Relaxed structures: Fm-3m TiN(100) on Fd-3m Ge(100)

9 cells of TiN(100) on 5 of Ge(100), with [01-1] along [01-3]; the film is strained by −0.4% and −0.4% in the plane and +0.3% along its normal. The learned potential PET-MAD placed the film on the substrate, for up to three pairs of terminations. DFT then relaxed up to 6 Å on each side of the interface, with the rest of the substrate held and the rest of the film rigid, and the same atoms of each slab alone.

The strained slab of Fm-3m TiN(100) alone (54 N and 54 Ti atoms), relaxed in r2SCAN+rVV10:
108
Lattice="4.0008 8.0016 0 -8.0016 4.0008 0 0 0 24" pbc="T T F"
N -1.24 3.186 6.686
N -3.907 4.519 6.686
N -6.574 5.853 6.686
N 0.094 5.853 6.686
N -2.574 7.186 6.686
N -5.241 8.52 6.686
N 1.427 8.52 6.686
N -1.24 9.854 6.686
N -3.907 11.187 6.686
Ti -0.573 1.185 6.858
Ti -3.24 2.519 6.858
Ti -5.908 3.853 6.858
Ti 0.76 3.853 6.858
Ti -1.907 5.186 6.858
Ti -4.574 6.52 6.858
Ti 2.094 6.52 6.858
Ti -0.573 7.853 6.858
Ti -3.24 9.187 6.858
N -0.573 1.185 8.827
N -3.24 2.519 8.827
N -5.908 3.853 8.827
N 0.76 3.852 8.827
N -1.907 5.186 8.827
N -4.574 6.52 8.827
N 2.094 6.52 8.827
N -0.573 7.853 8.827
N -3.24 9.187 8.827
Ti -1.24 3.186 8.89
Ti -3.907 4.519 8.89
Ti -6.574 5.853 8.89
Ti 0.094 5.853 8.89
Ti -2.574 7.186 8.89
Ti -5.241 8.521 8.89
Ti 1.427 8.52 8.89
Ti -1.24 9.854 8.89
Ti -3.907 11.187 8.89
Ti -0.573 1.185 10.933
Ti -3.24 2.519 10.933
Ti -5.907 3.853 10.933
Ti 0.761 3.853 10.933
Ti -1.907 5.186 10.933
Ti -4.574 6.52 10.933
Ti 2.094 6.52 10.933
Ti -0.573 7.853 10.933
Ti -3.24 9.187 10.933
N -1.24 3.186 10.981
N -3.907 4.519 10.981
N -6.574 5.853 10.981
N 0.094 5.853 10.981
N -2.573 7.187 10.981
N -5.241 8.52 10.981
N 1.427 8.52 10.981
N -1.24 9.854 10.981
N -3.907 11.188 10.981
N -0.572 1.184 13.045
N -3.239 2.518 13.045
N -5.906 3.851 13.045
N 0.762 3.851 13.045
N -1.905 5.185 13.045
N -4.572 6.519 13.045
N 2.095 6.519 13.045
N -0.572 7.852 13.045
N -3.239 9.186 13.045
Ti -1.24 3.186 13.076
Ti -3.908 4.52 13.076
Ti -6.575 5.854 13.076
Ti 0.093 5.854 13.076
Ti -2.574 7.187 13.076
Ti -5.241 8.521 13.076
Ti 1.427 8.521 13.076
Ti -1.24 9.854 13.076
Ti -3.908 11.188 13.076
Ti -0.574 1.184 15.158
Ti -3.241 2.518 15.158
N -1.238 3.184 15.178
Ti -5.908 3.852 15.158
Ti 0.76 3.852 15.158
N -3.906 4.518 15.178
Ti -1.907 5.185 15.158
N -6.573 5.851 15.178
N 0.095 5.851 15.178
Ti -4.574 6.519 15.158
Ti 2.094 6.519 15.158
N -2.572 7.185 15.178
Ti -0.574 7.852 15.158
N -5.239 8.518 15.178
N 1.429 8.518 15.178
Ti -3.241 9.186 15.158
N -1.238 9.852 15.178
N -3.906 11.186 15.178
Ti -1.239 3.184 17.163
Ti -3.906 4.518 17.163
Ti -6.573 5.852 17.163
Ti 0.095 5.852 17.163
Ti -2.572 7.185 17.163
Ti -5.24 8.519 17.163
Ti 1.429 8.519 17.163
Ti -1.239 9.852 17.163
Ti -3.906 11.186 17.163
N -0.571 1.186 17.349
N -3.238 2.519 17.349
N -5.906 3.853 17.349
N 0.762 3.853 17.349
N -1.905 5.186 17.349
N -4.572 6.52 17.349
N 2.096 6.52 17.349
N -0.571 7.854 17.349
N -3.238 9.187 17.349
